Relaxed surfaces of TiMoN2 (Pnma)

Miller indices refer to the conventional cell with roughly a = 5.3 Å, b = 2.9 Å, c = 10.2 Å. A slab's termination, or an adsorbate's site, needn't be the most stable one. Unless it was free, the lattice is the bulk crystal's, which may come from another functional.

A (101) slab (12 Mo, 24 N and 12 Ti atoms), relaxed in r2SCAN:
48
Lattice="2.9057 0 0 0 11.4869 0 0 0 29.4395" pbc="T T F"
Ti 0.726 5.206 7.751
N 2.179 6.646 8.023
N 2.179 3.924 8.472
N 2.179 9.47 8.634
Ti 0.726 7.897 8.911
Mo 0.726 10.884 9.212
N 0.726 1.345 9.482
Mo 0.726 3.265 9.851
Mo 2.179 5.602 9.916
N 2.179 7.571 10.607
Mo 2.179 9.609 10.833
Ti 2.179 1.102 11.123
N 0.726 5.014 11.282
N 0.726 11.021 11.287
N 0.726 2.474 11.828
Ti 0.726 7.447 12.149
Ti 2.179 4.008 12.454
N 2.179 9.041 12.867
N 2.179 6.396 13.308
N 2.179 0.44 13.428
Ti 0.726 10.371 13.661
Mo 0.726 1.891 13.867
N 0.726 3.938 14.069
Mo 0.726 5.938 14.75
Mo 2.179 8.064 14.69
N 2.179 10.064 15.37
Mo 2.179 0.624 15.572
Ti 2.179 3.631 15.779
N 0.726 2.075 16.012
N 0.726 7.606 16.131
N 0.726 4.961 16.572
Ti 0.726 9.993 16.986
Ti 2.179 6.555 17.29
N 2.179 0.041 17.612
N 2.179 2.981 18.152
N 2.179 8.988 18.157
Ti 0.726 1.413 18.317
Mo 0.726 4.393 18.607
N 0.726 6.431 18.832
Mo 0.726 8.399 19.524
Mo 2.179 10.736 19.589
N 2.179 1.17 19.958
Mo 2.179 3.118 20.227
Ti 2.179 6.105 20.528
N 0.726 4.532 20.806
N 0.726 10.078 20.967
N 0.726 7.356 21.416
Ti 2.179 8.795 21.688

A (100) slab (8 Mo, 16 N and 8 Ti atoms), relaxed in r2SCAN:
32
Lattice="2.9057 0 0 0 10.152 0 0 0 27.0579" pbc="T T F"
Ti 0.726 8.544 7.833
N 2.179 10.058 7.996
N 2.179 7.446 8.755
Mo 0.726 0.986 9.173
Mo 2.179 9.232 10.007
Ti 0.726 6.699 10.123
N 0.726 2.553 10.307
N 2.179 5.239 10.562
N 0.726 0.124 11.071
Mo 0.726 4.108 11.543
N 2.179 7.764 11.494
Ti 2.179 1.576 11.641
Mo 2.179 6.009 12.592
N 0.726 2.452 12.924
Ti 0.726 8.531 12.879
N 2.179 10.039 13.422
N 0.726 4.963 13.636
N 2.179 7.528 14.133
Ti 2.179 3.455 14.179
Mo 0.726 0.933 14.466
Ti 0.726 6.652 15.417
Mo 2.179 9.184 15.515
N 0.726 2.688 15.564
N 2.179 5.2 15.987
N 0.726 0.163 16.496
N 2.179 7.629 16.751
Ti 2.179 1.623 16.935
Mo 0.726 4.156 17.051
Mo 2.179 6.062 17.885
N 0.726 2.37 18.303
N 0.726 4.982 19.062
Ti 2.179 3.468 19.225

A (011) slab (16 Mo, 32 N and 16 Ti atoms), relaxed in r2SCAN:
64
Lattice="5.3746 0 0 0 10.5596 0 0 0 25.3257" pbc="T T F"
Ti 2.861 4.358 7.615
Ti 5.201 9.638 7.615
N 1.28 0.24 7.697
N 1.407 5.52 7.697
Mo 3.015 1.173 8.217
Mo 5.047 6.452 8.217
N 4.539 2.546 8.46
N 1.959 2.881 8.491
N 3.523 7.826 8.46
N 0.729 8.161 8.491
Mo 0.313 4.068 8.855
Mo 2.374 9.348 8.855
N 3.754 5.105 9.165
N 4.308 10.384 9.165
Ti 0.525 1.262 9.427
Ti 2.162 6.541 9.427
Ti 3.187 3.234 10.181
Ti 4.874 8.514 10.181
N 1.497 4.754 10.557
N 1.19 10.034 10.557
Mo 3.135 0.349 10.82
Mo 4.927 5.629 10.82
N 4.653 1.727 11.278
N 1.979 1.962 11.334
N 3.409 7.007 11.278
N 0.708 7.242 11.334
Mo 0.416 3.355 11.687
Mo 2.271 8.635 11.687
N 3.838 4.23 11.953
N 4.224 9.51 11.953
Ti 0.583 0.506 12.361
Ti 2.105 5.786 12.361
Ti 3.27 2.375 12.965
Ti 4.792 7.655 12.965
N 1.536 3.931 13.373
N 1.151 9.211 13.373
Mo 4.959 4.805 13.638
Mo 3.103 10.085 13.638
N 4.666 0.919 13.992
N 1.966 1.154 14.048
N 3.396 6.199 13.992
N 0.721 6.434 14.048
Mo 0.447 2.532 14.505
Mo 2.24 7.812 14.505
N 3.877 3.407 14.769
N 4.184 8.687 14.769
Ti 2.187 4.927 15.145
Ti 0.5 10.206 15.145
Ti 3.212 1.619 15.899
Ti 4.849 6.899 15.899
N 1.62 3.056 16.161
N 1.067 8.336 16.161
Mo 5.062 4.093 16.471
Mo 3 9.372 16.471
N 4.646 0 16.834
N 3.416 5.28 16.834
N 1.851 0.335 16.866
N 0.836 5.615 16.866
Mo 0.328 1.709 17.109
Mo 2.359 6.988 17.109
N 3.967 2.641 17.629
N 4.095 7.921 17.629
Ti 2.514 3.803 17.71
Ti 0.174 9.083 17.71

A (012) slab (20 Mo, 40 N and 20 Ti atoms), relaxed in r2SCAN:
80
Lattice="5.3746 0 0 0 11.6976 0 0 0 27.6022" pbc="T T F"
N 3.428 9.213 7.545
Mo 4.751 7.924 7.634
Ti 5.182 10.895 7.67
N 1.284 0.368 8.023
N 3.868 6.181 8.042
N 0.769 9.207 8.104
Mo 3.013 1.199 8.747
Mo 2.361 10.371 8.735
Ti 2.939 4.585 8.897
Ti 2.487 7.472 8.893
N 4.576 2.49 9.328
N 1.438 5.668 9.322
N 4.28 11.304 9.331
N 1.964 2.81 9.404
Ti 0.546 1.072 9.89
Mo 4.939 6.39 9.891
Mo 0.358 3.925 10.119
Ti 5.173 9.471 10.086
N 3.784 4.769 10.622
N 1.232 10.712 10.648
N 3.326 7.464 10.685
N 0.683 7.786 10.875
Ti 3.214 2.71 11.095
Mo 3.152 11.48 11.077
Mo 2.283 9.037 11.4
Ti 2.006 6.114 11.486
N 4.682 0.997 11.846
N 1.479 4.117 11.911
N 4.248 9.843 11.868
N 2.005 1.234 11.985
Mo 4.894 4.858 12.384
Ti 4.744 7.767 12.426
Ti 0.629 11.282 12.647
Mo 0.43 2.482 12.679
N 3.838 3.24 13.131
N 3.378 6.127 13.164
N 1.19 9.268 13.197
N 0.696 6.311 13.256
Ti 3.301 1.239 13.609
Mo 3.16 10 13.616
Ti 2.074 4.684 13.993
Mo 2.215 7.621 13.986
N 4.679 11.31 14.347
N 4.185 8.353 14.405
N 1.996 11.494 14.438
N 1.537 2.684 14.471
Mo 4.945 3.441 14.923
Ti 4.745 6.339 14.955
Mo 0.481 1.065 15.218
Ti 0.63 9.854 15.176
N 3.369 4.689 15.617
N 3.896 1.806 15.691
N 1.127 7.778 15.734
N 0.693 4.926 15.756
Ti 3.369 11.507 16.116
Mo 3.092 8.584 16.202
Ti 2.16 3.214 16.508
Mo 2.222 6.141 16.525
N 4.692 9.835 16.727
N 2.049 10.157 16.917
N 1.591 1.155 16.98
N 4.143 6.909 16.954
Mo 5.017 1.999 17.484
Ti 0.201 8.15 17.516
Ti 4.829 4.851 17.713
Mo 0.435 11.231 17.711
N 3.411 3.113 18.198
N 3.936 0.256 18.28
N 0.799 3.433 18.274
N 1.094 6.317 18.271
Ti 2.435 1.339 18.705
Ti 2.888 10.149 18.709
Mo 2.361 4.725 18.856
Mo 3.014 7.25 18.867
N 4.606 8.414 19.498
N 4.091 5.555 19.579
N 1.506 11.44 19.561
Ti 0.193 6.726 19.933
Mo 0.623 9.698 19.968
N 1.946 8.409 20.058

A (101) slab (24 Mo, 48 N and 24 Ti atoms), relaxed in r2SCAN:
96
Lattice="5.8113 0 0 0 11.4869 0 0 0 29.4395" pbc="T T F"
Ti 3.727 5.281 7.709
N 2.277 6.64 8.096
N 5.035 6.673 8.073
Ti 2.207 1.851 8.348
N 2.214 3.804 8.499
N 4.993 3.92 8.562
N 2.182 9.406 8.615
N 5.092 9.462 8.584
Ti 0.757 7.807 8.833
Ti 3.639 7.899 8.912
Mo 0.729 10.813 9.125
Mo 3.635 10.822 9.131
N 0.728 1.393 9.432
N 3.639 1.384 9.48
Mo 2.169 5.539 9.835
Mo 0.635 3.45 9.941
Mo 5.081 5.598 9.88
Mo 3.666 3.412 10.044
N 2.172 7.531 10.592
N 5.099 7.574 10.594
Mo 2.18 9.582 10.794
Mo 5.09 9.574 10.815
Ti 2.18 1.13 11.145
Ti 5.094 1.101 11.086
N 0.727 11.034 11.214
N 3.635 11.014 11.229
N 0.733 5.095 11.325
N 3.617 5.173 11.311
N 0.711 2.521 11.836
N 3.637 2.516 11.884
Ti 0.724 7.406 12.125
Ti 3.632 7.373 12.118
Ti 2.176 4.097 12.536
Ti 5.094 4.098 12.537
N 2.176 9.025 12.835
N 5.091 9.02 12.838
N 2.177 6.355 13.329
N 5.086 6.352 13.323
N 2.18 0.464 13.402
N 5.086 0.463 13.387
Ti 0.728 10.37 13.626
Ti 3.635 10.373 13.613
Mo 0.722 1.903 13.873
Mo 3.638 1.908 13.882
N 0.728 3.935 14.118
N 3.633 3.938 14.132
Mo 2.183 8.061 14.654
Mo 5.082 8.062 14.651
Mo 0.723 5.941 14.786
Mo 3.635 5.94 14.788
N 2.177 10.067 15.321
N 5.084 10.063 15.307
Mo 2.183 0.611 15.567
Mo 5.079 0.606 15.557
Ti 2.178 3.631 15.814
Ti 5.082 3.629 15.826
N 0.726 2.05 16.037
N 3.631 2.051 16.053
N 0.729 7.647 16.111
N 3.631 7.649 16.117
N 0.73 4.976 16.605
N 3.626 4.981 16.601
Ti 0.73 9.905 16.904
Ti 3.623 9.903 16.902
Ti 2.182 6.596 17.314
Ti 5.085 6.629 17.322
N 5.08 -0.001 17.556
N 2.195 11.481 17.604
N 5.1 8.829 18.129
N 2.173 8.907 18.115
N 2.178 2.968 18.226
N 5.082 2.988 18.21
Ti 0.726 1.385 18.294
Ti 3.623 1.413 18.354
Mo 0.725 4.419 18.645
Mo 3.627 4.427 18.624
N 3.618 6.427 18.846
N 0.734 6.471 18.847
Mo 5.051 10.59 19.395
Mo 2.271 10.551 19.499
Mo 3.636 8.403 19.56
Mo 0.736 8.462 19.604
N 2.177 1.121 20.007
N 5.078 1.131 19.959
Mo 2.176 3.189 20.314
Mo 5.082 3.18 20.309
Ti 5.078 6.102 20.528
Ti 2.148 6.194 20.607
N 0.724 4.595 20.824
N 3.625 4.54 20.855
N 3.724 10.082 20.878
N 0.692 10.197 20.941
Ti 0.699 0.664 21.092
N 0.628 7.362 21.343
N 3.682 7.329 21.366
Ti 4.99 8.721 21.73
